Relaxed structures: Rb2AuCuTe2

In Rb2AuCuTe2, every Rb atom was replaced by K or Cs. Each began in the structure of Rb2AuCuTe2, and the atoms and the lattice relaxed within its symmetry.

Rb2AuCuTe2 (C2/m), relaxed in PBEsol (GPAW):
{"group": "C2/m", "cell": {"a": 15.913, "b": 5.379, "c": 5.329, "beta": 90.73}, "sites": [["Au", "2c", 0, 0, 0.5], ["Cu", "2a", 0, 0, 0], ["Rb", "4i", 0.1355, 0.5, 0.2798], ["Te", "4i", 0.135, 0, 0.7855]]}

Rb2AuCuTe2 (C2/m), relaxed in r2SCAN (VASP):
{"group": "C2/m", "cell": {"a": 16.142, "b": 5.444, "c": 5.365, "beta": 90.09}, "sites": [["Au", "2c", 0, 0, 0.5], ["Cu", "2a", 0, 0, 0], ["Rb", "4i", 0.1361, 0.5, 0.724], ["Te", "4i", 0.1336, 0, 0.2207]]}

Rb2AuCuTe2 (C2/m), relaxed in mBEEF (VASP):
{"group": "C2/m", "cell": {"a": 16.363, "b": 5.513, "c": 5.355, "beta": 90.37}, "sites": [["Au", "2c", 0, 0, 0.5], ["Cu", "2a", 0, 0, 0], ["Rb", "4i", 0.139, 0.5, 0.7292], ["Te", "4i", 0.1306, 0, 0.2283]]}

Rb2AuCuTe2 (C2/m), relaxed in LDA (SIESTA):
{"group": "C2/m", "cell": {"a": 15.129, "b": 5.199, "c": 5.163, "beta": 97.14}, "sites": [["Au", "2c", 0, 0, 0.5], ["Cu", "2a", 0, 0, 0], ["Rb", "4i", 0.1324, 0.5, 0.3305], ["Te", "4i", 0.1465, 0, 0.841]]}

K2AuCuTe2 (C2/m), relaxed in HSE06 (VASP):
{"group": "C2/m", "cell": {"a": 16.008, "b": 5.178, "c": 5.368, "beta": 90.01}, "sites": [["Au", "2c", 0, 0, 0.5], ["Cu", "2a", 0, 0, 0], ["K", "4i", 0.1411, 0.5, 0.7268], ["Te", "4i", 0.1347, 0, 0.2242]]}

K2AuCuTe2 (C2/m), relaxed in LDA (SIESTA):
{"group": "C2/m", "cell": {"a": 14.923, "b": 4.93, "c": 5.117, "beta": 95.34}, "sites": [["Au", "2c", 0, 0, 0.5], ["Cu", "2a", 0, 0, 0], ["K", "4i", 0.132, 0.5, 0.3196], ["Te", "4i", 0.1485, 0, 0.8291]]}

Cs2AuCuTe2 (C2/m), relaxed in mBEEF (VASP):
{"group": "C2/m", "cell": {"a": 16.727, "b": 5.855, "c": 5.524, "beta": 90.19}, "sites": [["Au", "2c", 0, 0, 0.5], ["Cs", "4i", 0.1383, 0.5, 0.7307], ["Cu", "2a", 0, 0, 0], ["Te", "4i", 0.1258, 0, 0.2288]]}

Cs2AuCuTe2 (C2/m), relaxed in LDA (SIESTA):
{"group": "C2/m", "cell": {"a": 15.143, "b": 5.551, "c": 5.187, "beta": 101.94}, "sites": [["Au", "2c", 0, 0, 0.5], ["Cs", "4i", 0.1358, 0.5, 0.365], ["Cu", "2a", 0, 0, 0], ["Te", "4i", 0.1483, 0, 0.8762]]}

Cs2AuCuTe2 (C2/m), held on the lattice of Rb2AuCuTe2, relaxed in HSE06 (VASP):
{"group": "C2/m", "cell": {"a": 16.346, "b": 5.452, "c": 5.457, "beta": 90.12}, "sites": [["Au", "2c", 0, 0, 0.5], ["Cs", "4i", 0.1406, 0.5, 0.7284], ["Cu", "2a", 0, 0, 0], ["Te", "4i", 0.1303, 0, 0.2253]]}

Cs2AuCuTe2 (C2/m), held on the lattice of Rb2AuCuTe2, relaxed in PBEsol (GPAW):
{"group": "C2/m", "cell": {"a": 15.913, "b": 5.379, "c": 5.329, "beta": 90.67}, "sites": [["Au", "2c", 0, 0, 0.5], ["Cs", "4i", 0.136, 0.5, 0.2816], ["Cu", "2a", 0, 0, 0], ["Te", "4i", 0.1346, 0, 0.7861]]}

Cs2AuCuTe2 (C2/m), held on the lattice of Rb2AuCuTe2, relaxed in r2SCAN (VASP):
{"group": "C2/m", "cell": {"a": 16.142, "b": 5.443, "c": 5.364, "beta": 90.13}, "sites": [["Au", "2c", 0, 0, 0.5], ["Cs", "4i", 0.1363, 0.5, 0.7235], ["Cu", "2a", 0, 0, 0], ["Te", "4i", 0.133, 0, 0.2202]]}

Cs2AuCuTe2 (C2/m), held on the lattice of Rb2AuCuTe2, relaxed in LDA (SIESTA):
{"group": "C2/m", "cell": {"a": 15.124, "b": 5.2, "c": 5.163, "beta": 97.19}, "sites": [["Au", "2c", 0, 0, 0.5], ["Cs", "4i", 0.1332, 0.5, 0.3384], ["Cu", "2a", 0, 0, 0], ["Te", "4i", 0.1463, 0, 0.8461]]}
